Relaxed crystal structures

Zr5NbC6 (C2/m), relaxed in r2SCAN:
{"group": "C2/m", "cell": {"a": 5.717, "b": 9.903, "c": 5.718, "beta": 109.47}, "sites": [["Zr", "2a", 0, 0, 0], ["Zr", "4g", 0, 0.3333, 0], ["Zr", "4h", 0, 0.1664, 0.5], ["Nb", "2d", 0, 0.5, 0.5], ["C", "4i", 0.2554, 0, 0.7461], ["C", "8j", 0.2451, 0.3366, 0.7453]]}

ZrSi (Fm-3m), relaxed in r2SCAN:
{"group": "Fm-3m", "cell": {"a": 5.403}, "sites": [["Zr", "4a", 0, 0, 0], ["Si", "4b", 0.5, 0.5, 0.5]]}

ZrGe (Fm-3m), relaxed in r2SCAN:
{"group": "Fm-3m", "cell": {"a": 5.471}, "sites": [["Zr", "4a", 0, 0, 0], ["Ge", "4b", 0.5, 0.5, 0.5]]}
